Relaxed structures: Pnma ZrPtGe(100) on Fddd TiGe2(111)

3 cells of ZrPtGe(100) on 4 of TiGe2(111), with [001] along [2-1-1]; the film is strained by +3.6% and +2.1% in the plane and −2.4% along its normal. The learned potential PET-MAD placed the film on the substrate, for up to three pairs of terminations. DFT then relaxed up to 6 Å on each side of the interface, with the rest of the substrate held and the rest of the film rigid, and the same atoms of each slab alone.

The interface (72 Ge, 24 Pt, 24 Ti and 24 Zr atoms), relaxed in r2SCAN+rVV10:
144
Lattice="6.2376 4.8769 0 -7.4165 9.7539 0 0 0 38.4" pbc="T T F"
Ge 1.297 2.634 7.214
Ge -2.411 7.51 7.214
Ge 2.562 7.51 7.214
Ge -1.147 12.387 7.214
Ge -0.976 5.349 7.855
Ge 3.997 5.349 7.855
Ge -4.684 10.226 7.855
Ge 0.288 10.226 7.855
Ti -1.128 2.826 8.279
Ti -4.837 7.703 8.279
Ti 0.136 7.703 8.279
Ti -3.572 12.58 8.279
Ti -3.58 4.829 9.166
Ti 1.393 4.829 9.166
Ti -7.288 9.706 9.166
Ti -2.315 9.706 9.166
Ge 1.385 2.206 9.663
Ge -2.323 7.083 9.663
Ge 2.65 7.083 9.663
Ge -1.058 11.96 9.663
Ge -1.131 4.207 10.467
Ge 3.841 4.207 10.467
Ge -4.84 9.084 10.467
Ge 0.133 9.084 10.467
Ge -1.107 1.59 10.817
Ge -4.816 6.467 10.817
Ge 0.157 6.467 10.817
Ge -3.551 11.344 10.817
Ge 1.351 3.561 11.83
Ge -2.357 8.438 11.83
Ge 2.616 8.438 11.83
Ge -1.092 13.315 11.83
Ti -2.367 5.823 12.113
Ti 2.606 5.823 12.113
Ti -6.075 10.7 12.113
Ti -1.102 10.7 12.113
Ti 0.104 7.786 13.039
Ti -1.185 2.913 13.078
Ti -4.863 7.777 13.079
Ti -3.598 12.661 13.078
Ge -3.675 10.067 13.413
Ge 5.028 5.215 13.464
Ge 1.272 10.078 13.504
Ge 0.034 5.227 13.556
Ge 1.248 2.209 14.374
Ge -2.49 7.074 14.43
Ge 2.425 7.062 14.382
Ge -1.178 11.917 14.387
Ge 2.492 4.489 14.697
Ge -2.412 4.486 14.779
Ge -6.141 9.282 14.769
Ge -1.075 9.108 14.918
Ge -3.622 11.361 15.618
Ge -1.182 1.677 15.797
Ge 1.219 11.437 15.816
Ti 4.965 3.907 15.924
Ti 1.386 8.717 15.974
Ti 0.072 3.903 16.071
Ti -3.676 8.767 16.13
Ge 0.005 6.595 16.697
Ti 2.698 5.838 16.884
Ti -6.032 10.681 16.877
Ti -1.324 10.662 16.851
Ti -2.614 5.843 16.999
Ge 2.498 3.235 17.226
Ge 3.651 8.192 17.454
Ge -0.366 12.956 17.633
Ge 1.119 10.145 18.06
Ge 5.472 5.493 18.171
Ge -1.809 8.119 18.184
Ge -3.783 10.818 18.405
Ge 0.807 4.856 18.471
Zr 1.498 7.596 19.317
Zr 3.653 4.202 19.583
Zr -1.089 10.897 19.615
Zr -1.084 2.994 19.737
Zr -3.565 6.382 19.93
Zr -6.064 9.574 19.891
Pt -1.203 8.139 20.685
Pt 1.172 4.863 20.899
Pt -3.722 11.371 20.868
Ge 1.287 2.341 21.216
Ge -1.198 5.597 21.17
Ge -3.608 8.87 21.184
Ge 3.201 6.438 21.27
Ge 0.789 9.632 21.33
Ge -1.73 12.966 21.375
Pt 3.137 8.921 21.932
Pt 5.562 5.694 21.997
Pt 0.677 12.168 21.971
Zr 3.2 3.848 22.815
Zr 0.727 7.093 22.751
Zr -1.678 10.339 22.779
Zr -0.328 3.654 23.142
Zr -2.765 6.932 23.135
Zr -5.259 10.178 23.159
Pt 3.514 6.693 23.868
Pt 1.056 9.938 23.903
Pt -1.408 13.189 23.923
Ge -0.327 1.086 24.54
Ge -2.791 4.336 24.518
Ge -5.25 7.584 24.529
Ge 1.564 5.159 24.639
Ge -0.893 8.398 24.636
Ge -3.359 11.643 24.634
Pt 1.647 2.618 25.231
Pt -0.825 5.869 25.231
Pt -3.297 9.12 25.231
Zr 4.041 4.483 26.017
Zr 1.569 7.734 26.017
Zr -0.903 10.986 26.017
Zr -1.134 3.037 26.376
Zr -3.606 6.288 26.376
Zr -6.078 9.54 26.376
Pt 1.27 4.902 27.179
Pt -1.202 8.153 27.179
Pt -3.674 11.404 27.179
Ge 1.358 2.391 27.773
Ge -1.114 5.642 27.773
Ge 3.222 6.441 27.824
Ge -3.586 8.894 27.773
Ge 0.75 9.692 27.824
Ge -1.722 12.943 27.824
Pt -0.61 0.842 28.458
Pt -3.082 4.094 28.458
Pt -5.554 7.345 28.458
Zr 3.316 3.932 29.353
Zr 0.844 7.184 29.353
Zr -1.628 10.435 29.353
Zr -0.408 3.598 29.724
Zr -2.881 6.849 29.724
Zr -5.353 10.101 29.724
Pt 3.565 6.718 30.274
Pt 1.092 9.969 30.274
Pt -1.38 13.221 30.274
Ge -0.384 1.031 31.109
Ge -2.856 4.282 31.109
Ge -5.328 7.534 31.109
Pt 1.699 2.653 31.209
Ge 1.66 5.21 31.215
Pt -0.773 5.905 31.209
Ge -0.812 8.461 31.215
Pt -3.245 9.156 31.209
Ge -3.284 11.713 31.215

The strained slab of Pnma ZrPtGe(100) alone (24 Ge, 24 Pt and 24 Zr atoms), relaxed in r2SCAN+rVV10:
72
Lattice="6.2376 4.8769 0 -7.4165 9.7539 0 0 0 25.6" pbc="T T F"
Zr 3.675 4.19 7.075
Zr 1.202 7.44 7.074
Zr -1.269 10.693 7.075
Zr -1.112 3.086 7.431
Zr -3.583 6.335 7.43
Zr -6.057 9.587 7.432
Pt -3.735 11.375 7.95
Pt 1.21 4.873 7.951
Pt -1.262 8.124 7.95
Ge 1.354 2.406 8.329
Ge -1.118 5.657 8.33
Ge -3.591 8.908 8.33
Ge 3.192 6.417 8.64
Ge 0.721 9.668 8.64
Ge -1.753 12.919 8.641
Pt 5.584 5.699 9.204
Pt 3.112 8.95 9.206
Pt 0.64 12.202 9.204
Zr 3.218 3.857 10.077
Zr 0.746 7.109 10.078
Zr -1.726 10.359 10.077
Zr -0.31 3.68 10.402
Zr -2.784 6.933 10.402
Zr -5.255 10.184 10.401
Pt 3.498 6.669 11.206
Pt 1.026 9.921 11.206
Pt -1.447 13.171 11.206
Ge -0.342 1.066 11.783
Ge -2.814 4.318 11.783
Ge -5.287 7.57 11.783
Ge 1.541 5.133 11.915
Ge -0.931 8.384 11.915
Ge -3.404 11.635 11.914
Pt 1.611 2.598 12.504
Pt -0.861 5.849 12.504
Pt -3.333 9.1 12.504
Zr 4.005 4.463 13.29
Zr 1.533 7.714 13.29
Zr -0.94 10.965 13.29
Zr -1.17 3.017 13.649
Zr -3.642 6.268 13.649
Zr -6.115 9.52 13.649
Pt 1.234 4.881 14.452
Pt -1.238 8.133 14.452
Pt -3.711 11.384 14.452
Ge 1.322 2.371 15.046
Ge -1.15 5.622 15.046
Ge -3.622 8.873 15.046
Ge 3.186 6.421 15.097
Ge 0.714 9.672 15.097
Ge -1.758 12.923 15.097
Pt 5.592 5.699 15.731
Pt 3.12 8.95 15.731
Pt 0.648 12.202 15.731
Zr 3.28 3.912 16.627
Zr 0.807 7.163 16.627
Zr -1.665 10.415 16.627
Zr -0.445 3.578 16.997
Zr -2.917 6.829 16.997
Zr -5.389 10.081 16.997
Pt 3.528 6.698 17.548
Pt 1.056 9.949 17.548
Pt -1.416 13.2 17.548
Ge -0.42 1.011 18.382
Ge -2.892 4.262 18.382
Ge -5.364 7.513 18.382
Pt 1.663 2.633 18.483
Ge 1.624 5.19 18.489
Pt -0.809 5.885 18.483
Ge -0.848 8.441 18.489
Pt -3.281 9.136 18.483
Ge -3.321 11.693 18.489

The interface (72 Ge, 24 Pt, 24 Ti and 24 Zr atoms), relaxed in r2SCAN+rVV10:
144
Lattice="6.2376 4.8769 0 -7.4165 9.7539 0 0 0 38.4" pbc="T T F"
Ge 1.297 2.634 7.105
Ge -2.411 7.51 7.105
Ge 2.562 7.51 7.105
Ge -1.147 12.387 7.105
Ge -0.976 5.349 7.746
Ge 3.997 5.349 7.746
Ge -4.684 10.226 7.746
Ge 0.288 10.226 7.746
Ti -1.128 2.826 8.169
Ti -4.837 7.703 8.169
Ti 0.136 7.703 8.169
Ti -3.572 12.58 8.169
Ti -3.58 4.829 9.057
Ti 1.393 4.829 9.057
Ti -7.288 9.706 9.057
Ti -2.315 9.706 9.057
Ge 1.385 2.206 9.553
Ge -2.323 7.083 9.553
Ge 2.65 7.083 9.553
Ge -1.058 11.96 9.553
Ge -1.131 4.207 10.358
Ge 3.841 4.207 10.358
Ge -4.84 9.084 10.358
Ge 0.133 9.084 10.358
Ge -1.107 1.59 10.707
Ge -4.816 6.467 10.707
Ge 0.157 6.467 10.707
Ge -3.551 11.344 10.707
Ge 1.351 3.561 11.721
Ge -2.357 8.438 11.721
Ge 2.616 8.438 11.721
Ge -1.092 13.315 11.721
Ti -2.367 5.823 12.004
Ti 2.606 5.823 12.004
Ti -6.075 10.7 12.004
Ti -1.102 10.7 12.004
Ti -1.144 2.886 12.983
Ti -4.877 7.806 12.985
Ti 0.105 7.787 12.959
Ti -3.599 12.635 12.981
Ge 0.073 5.193 13.308
Ge 5.038 5.171 13.316
Ge -3.672 10.084 13.378
Ge 1.319 10.106 13.458
Ge 1.278 2.185 14.299
Ge -2.496 7.144 14.282
Ge 2.595 7.121 14.298
Ge -1.174 11.984 14.268
Ge 2.539 4.44 14.594
Ge -2.426 4.53 14.552
Ge -1.123 9.324 14.646
Ge -6.112 9.314 14.775
Ge 0.104 6.551 15.483
Ge -1.147 1.597 15.561
Ge -3.737 11.394 15.722
Ti 0.046 3.911 15.85
Ti 4.971 3.892 15.837
Ti -3.662 8.772 15.973
Ti 1.312 8.746 16.099
Ge -4.856 6.424 16.171
Ti 2.651 5.765 16.721
Ti -2.192 5.87 16.718
Ti -1.272 10.803 16.684
Ge -2.401 3.316 17.106
Ti -6.224 10.681 17.09
Ge 2.393 3.247 17.421
Ge -0.05 12.99 17.423
Ge -1.347 8.221 17.526
Ge 0.258 5.694 17.936
Ge 5.064 6.227 18.327
Ge -3.29 10.219 18.292
Ge -3.679 5.099 18.627
Zr -2.434 13.191 18.838
Zr 2.327 7.091 19.238
Zr -0.104 10.212 19.181
Pt -4.859 11.661 19.706
Pt -2.425 8.5 20.083
Ge -6.749 10.064 20.227
Ge 2.53 4.397 20.404
Pt 0.12 5.179 20.359
Ge -4.385 6.981 20.39
Ge -1.815 3.623 20.511
Ge -0.062 7.726 20.512
Ge -2.439 11.008 20.656
Pt 4.531 5.936 21.003
Pt 2.008 9.226 21.247
Pt -0.463 12.554 21.165
Zr 0.635 2.823 21.86
Zr -4.422 9.469 21.916
Zr -1.988 6.216 21.971
Zr -3.341 12.924 22.308
Zr 1.684 6.386 22.383
Zr -0.81 9.617 22.398
Pt -7.162 9.87 23.018
Pt -2.199 3.343 23.097
Pt -4.702 6.613 23.061
Ge 4.134 5.715 23.695
Ge -0.852 12.234 23.72
Ge -0.258 4.872 23.767
Ge -2.765 8.158 23.805
Ge 1.638 8.967 23.757
Ge -5.199 11.39 23.801
Pt 2.135 4.175 24.42
Pt -0.337 7.426 24.42
Pt -2.809 10.678 24.42
Zr -0.259 2.31 25.206
Zr -2.731 5.561 25.206
Zr -5.203 8.813 25.206
Zr 2.444 7.007 25.565
Zr -0.028 10.259 25.565
Zr -2.5 13.51 25.565
Pt 0.04 5.15 26.349
Pt -2.432 8.401 26.349
Pt -4.904 11.652 26.349
Ge 2.44 4.419 26.945
Ge -0.032 7.67 26.945
Ge -2.504 10.922 26.945
Ge -1.928 3.599 27.032
Ge -4.4 6.85 27.032
Ge -6.872 10.102 27.032
Pt 4.403 5.97 27.686
Pt 1.931 9.221 27.686
Pt -0.541 12.472 27.686
Zr 0.486 2.885 28.422
Zr -1.986 6.136 28.422
Zr -4.458 9.388 28.422
Zr 1.719 6.448 28.83
Zr -0.753 9.699 28.83
Zr -3.226 12.95 28.83
Pt -2.275 3.317 29.584
Pt -4.747 6.569 29.584
Pt -7.219 9.82 29.584
Pt 2.049 4.127 30.364
Ge 4.007 5.623 30.43
Pt -0.423 7.379 30.364
Ge 1.535 8.874 30.43
Pt -2.896 10.63 30.364
Ge -0.937 12.126 30.43
Ge -0.262 4.925 30.674
Ge -2.734 8.176 30.674
Ge -5.206 11.427 30.674
Zr -0.296 2.331 31.319
Zr -2.768 5.582 31.319
Zr -5.241 8.834 31.319

The strained slab of Pnma ZrPtGe(100) alone (24 Ge, 24 Pt and 24 Zr atoms), relaxed in r2SCAN+rVV10:
72
Lattice="6.2376 4.8769 0 -7.4165 9.7539 0 0 0 25.6" pbc="T T F"
Zr 2.496 7.009 6.861
Zr 0.021 10.261 6.86
Zr -2.45 13.514 6.862
Ge 2.442 4.397 7.501
Ge -0.025 7.652 7.511
Ge -2.498 10.904 7.515
Ge -1.815 3.692 7.779
Pt 0.141 5.207 7.82
Ge -4.286 6.942 7.775
Pt -2.331 8.457 7.818
Ge -6.758 10.192 7.779
Pt -4.803 11.709 7.819
Pt 4.459 5.99 8.57
Pt 1.988 9.244 8.571
Pt -0.481 12.494 8.571
Zr 0.481 2.878 9.357
Zr -1.991 6.132 9.357
Zr -4.461 9.381 9.357
Zr 1.66 6.402 9.763
Zr -0.812 9.655 9.763
Zr -3.283 12.903 9.762
Pt -2.23 3.337 10.519
Pt -4.701 6.589 10.519
Pt -7.174 9.839 10.519
Ge 4.115 5.716 11.149
Ge 1.643 8.968 11.149
Ge -0.829 12.219 11.149
Ge -0.257 4.895 11.239
Ge -2.728 8.148 11.239
Ge -5.202 11.398 11.239
Pt 2.146 4.178 11.851
Pt -0.327 7.43 11.851
Pt -2.799 10.681 11.851
Zr -0.248 2.313 12.636
Zr -2.72 5.565 12.636
Zr -5.193 8.816 12.636
Zr 2.455 7.011 12.995
Zr -0.018 10.262 12.995
Zr -2.49 13.513 12.995
Pt 0.051 5.153 13.78
Pt -2.421 8.405 13.78
Pt -4.894 11.656 13.78
Ge 2.45 4.422 14.375
Ge -0.022 7.674 14.375
Ge -2.494 10.925 14.375
Ge -1.917 3.602 14.463
Ge -4.39 6.854 14.463
Ge -6.862 10.105 14.463
Pt 4.414 5.973 15.117
Pt 1.942 9.224 15.117
Pt -0.531 12.476 15.117
Zr 0.497 2.888 15.853
Zr -1.976 6.14 15.853
Zr -4.448 9.391 15.853
Zr 1.729 6.451 16.261
Zr -0.743 9.702 16.261
Zr -3.215 12.954 16.261
Pt -2.264 3.321 17.015
Pt -4.736 6.572 17.015
Pt -7.208 9.823 17.015
Pt 2.059 4.131 17.795
Pt -0.413 7.382 17.795
Pt -2.885 10.633 17.795
Ge 4.017 5.626 17.861
Ge 1.545 8.878 17.861
Ge -0.927 12.129 17.861
Ge -0.252 4.928 18.105
Ge -2.724 8.179 18.105
Ge -5.196 11.431 18.105
Zr -0.286 2.334 18.75
Zr -2.758 5.586 18.75
Zr -5.23 8.837 18.75

The interface (72 Ge, 24 Pt, 24 Ti and 24 Zr atoms), relaxed in r2SCAN+rVV10:
144
Lattice="6.2376 4.8769 0 -7.4165 9.7539 0 0 0 38.4" pbc="T T F"
Ge 1.297 2.634 7.338
Ge -2.411 7.51 7.338
Ge 2.562 7.51 7.338
Ge -1.147 12.387 7.338
Ge -0.976 5.349 7.979
Ge 3.997 5.349 7.979
Ge -4.684 10.226 7.979
Ge 0.288 10.226 7.979
Ti -1.128 2.826 8.403
Ti -4.837 7.703 8.403
Ti 0.136 7.703 8.403
Ti -3.572 12.58 8.403
Ti -3.58 4.829 9.29
Ti 1.393 4.829 9.29
Ti -7.288 9.706 9.29
Ti -2.315 9.706 9.29
Ge 1.385 2.206 9.787
Ge -2.323 7.083 9.787
Ge 2.65 7.083 9.787
Ge -1.058 11.96 9.787
Ge -1.131 4.207 10.591
Ge 3.841 4.207 10.591
Ge -4.84 9.084 10.591
Ge 0.133 9.084 10.591
Ge -1.107 1.59 10.941
Ge -4.816 6.467 10.941
Ge 0.157 6.467 10.941
Ge -3.551 11.344 10.941
Ge 1.351 3.561 11.954
Ge -2.357 8.438 11.954
Ge 2.616 8.438 11.954
Ge -1.092 13.315 11.954
Ti -2.367 5.823 12.237
Ti 2.606 5.823 12.237
Ti -6.075 10.7 12.237
Ti -1.102 10.7 12.237
Ti -1.158 2.897 13.214
Ti -4.857 7.78 13.212
Ti 0.108 7.771 13.216
Ti -3.605 12.658 13.217
Ge 1.314 10.06 13.539
Ge 0.057 5.201 13.592
Ge 5.026 5.202 13.605
Ge -3.659 10.077 13.562
Ge 1.256 2.196 14.524
Ge -2.407 7.103 14.492
Ge 2.498 7.105 14.53
Ge -1.165 11.973 14.51
Ge -2.43 4.455 14.841
Ge 2.555 4.47 14.886
Ge -6.146 9.345 14.866
Ge -1.14 9.334 14.872
Ge -4.906 6.517 15.76
Ge -3.64 11.38 15.829
Ge 0.065 6.501 15.948
Ge 4.992 6.489 15.983
Ti -3.656 8.784 16.041
Ti -0.026 3.873 16.078
Ti -2.392 13.59 16.122
Ti 1.285 8.804 16.17
Ti -2.437 5.816 16.993
Ti 2.428 5.751 17.131
Ti -6.032 10.609 17.105
Ti -1.172 10.67 17.084
Ge 2.265 3.206 17.446
Ge -1.372 8.082 17.483
Ge 3.513 8.131 17.541
Ge 0.01 12.957 17.63
Ge 5.244 5.169 18.308
Ge -3.663 10.262 18.32
Ge 1.531 10.811 18.276
Ge -0.227 4.94 18.369
Pt -2.161 12.461 19.003
Pt 0.233 9.041 19.107
Pt 3.478 6.487 19.55
Ge -2.813 6.804 19.555
Ge 0.991 6.825 19.609
Ge 3.154 3.824 19.711
Ge -5.779 9.657 19.823
Ge -0.789 3.068 20.041
Ge -1.625 10.279 19.962
Pt 1.423 2.257 20.745
Pt -1.103 5.5 20.721
Pt -3.536 8.826 20.686
Zr 0.408 11.903 21.028
Zr 2.697 8.743 21.089
Zr 5.409 5.187 21.185
Zr 1.776 5.151 21.71
Zr -0.684 8.273 21.663
Zr -3.214 11.714 21.681
Pt -3.156 6.516 22.434
Pt -0.63 3.267 22.615
Pt -5.536 9.784 22.56
Ge 1.795 2.581 23.144
Ge -0.698 5.812 23.14
Ge 3.675 6.64 23.063
Ge -3.126 9.059 23.124
Ge 1.154 9.896 23.076
Ge -1.225 13.088 23.094
Pt 3.786 4.119 23.736
Pt 1.302 7.355 23.717
Pt -1.183 10.609 23.726
Zr -0.106 1.068 24.555
Zr -2.578 4.319 24.555
Zr -5.05 7.571 24.555
Zr 0.957 4.499 24.914
Zr -1.515 7.75 24.914
Zr -3.988 11.001 24.914
Pt 3.361 6.356 25.698
Pt 0.888 9.608 25.698
Pt -1.584 12.859 25.698
Ge 3.428 3.826 26.322
Ge 0.956 7.078 26.322
Ge -1.516 10.329 26.322
Ge -0.926 3.014 26.402
Ge -3.399 6.266 26.402
Ge -5.871 9.517 26.402
Pt 1.475 2.292 26.905
Pt -0.997 5.543 26.905
Pt -3.47 8.795 26.905
Zr 5.279 5.278 27.867
Zr 2.807 8.529 27.867
Zr 0.335 11.78 27.867
Zr 1.785 5.128 28.135
Zr -0.687 8.38 28.135
Zr -3.16 11.631 28.135
Pt -0.689 3.202 29.009
Pt -3.161 6.453 29.009
Pt -5.633 9.704 29.009
Ge 1.742 2.507 29.409
Ge -0.73 5.759 29.409
Ge -3.202 9.01 29.409
Ge 3.579 6.518 29.951
Ge 1.107 9.769 29.951
Ge -1.365 13.02 29.951
Pt 3.663 4.001 30.278
Pt 1.191 7.252 30.278
Pt -1.282 10.503 30.278
Zr -0.124 1.019 30.832
Zr -2.596 4.27 30.832
Zr -5.068 7.522 30.832
Zr 1.114 4.611 31.111
Zr -1.358 7.862 31.111
Zr -3.83 11.113 31.111

The strained slab of Pnma ZrPtGe(100) alone (24 Ge, 24 Pt and 24 Zr atoms), relaxed in r2SCAN+rVV10:
72
Lattice="6.2376 4.8769 0 -7.4165 9.7539 0 0 0 25.6" pbc="T T F"
Ge 3.273 3.721 6.933
Ge 0.802 6.973 6.936
Ge -1.67 10.223 6.935
Pt 3.255 6.293 7.101
Pt 0.782 9.547 7.099
Pt -1.692 12.797 7.102
Ge -0.85 3.082 7.329
Ge -3.322 6.332 7.328
Ge -5.793 9.584 7.329
Pt 1.451 2.278 8.001
Pt -1.023 5.528 8.002
Pt -3.494 8.779 8.001
Zr 5.356 5.345 8.546
Zr 2.881 8.595 8.546
Zr 0.41 11.847 8.546
Zr 1.713 5.078 8.957
Zr -0.757 8.327 8.957
Zr -3.23 11.578 8.957
Pt -0.656 3.243 9.919
Pt -3.129 6.494 9.918
Pt -5.6 9.746 9.919
Ge 1.777 2.548 10.485
Ge -0.696 5.798 10.485
Ge 3.631 6.594 10.538
Ge -3.167 9.049 10.485
Ge 1.159 9.845 10.538
Ge -1.313 13.096 10.538
Pt 3.731 4.091 11.075
Pt 1.258 7.342 11.078
Pt -1.214 10.593 11.076
Zr -0.105 1.073 11.948
Zr -2.577 4.325 11.948
Zr -5.05 7.576 11.948
Zr 0.958 4.504 12.307
Zr -1.515 7.755 12.307
Zr -3.987 11.007 12.307
Pt 3.361 6.362 13.091
Pt 0.889 9.613 13.091
Pt -1.583 12.864 13.091
Ge 3.429 3.832 13.715
Ge 0.957 7.083 13.715
Ge -1.515 10.334 13.715
Ge -0.926 3.02 13.795
Ge -3.398 6.271 13.795
Ge -5.87 9.522 13.795
Pt 1.475 2.298 14.298
Pt -0.997 5.549 14.298
Pt -3.469 8.8 14.298
Zr 5.28 5.283 15.26
Zr 2.808 8.534 15.26
Zr 0.336 11.786 15.26
Zr 1.786 5.134 15.528
Zr -0.687 8.385 15.528
Zr -3.159 11.636 15.528
Pt -0.688 3.207 16.402
Pt -3.16 6.458 16.402
Pt -5.632 9.71 16.402
Ge 1.743 2.513 16.802
Ge -0.729 5.764 16.802
Ge -3.201 9.015 16.802
Ge 3.58 6.523 17.344
Ge 1.108 9.774 17.344
Ge -1.364 13.026 17.344
Pt 3.664 4.006 17.671
Pt 1.191 7.257 17.671
Pt -1.281 10.509 17.671
Zr -0.123 1.024 18.226
Zr -2.595 4.276 18.226
Zr -5.067 7.527 18.226
Zr 1.115 4.616 18.505
Zr -1.357 7.867 18.505
Zr -3.829 11.119 18.505
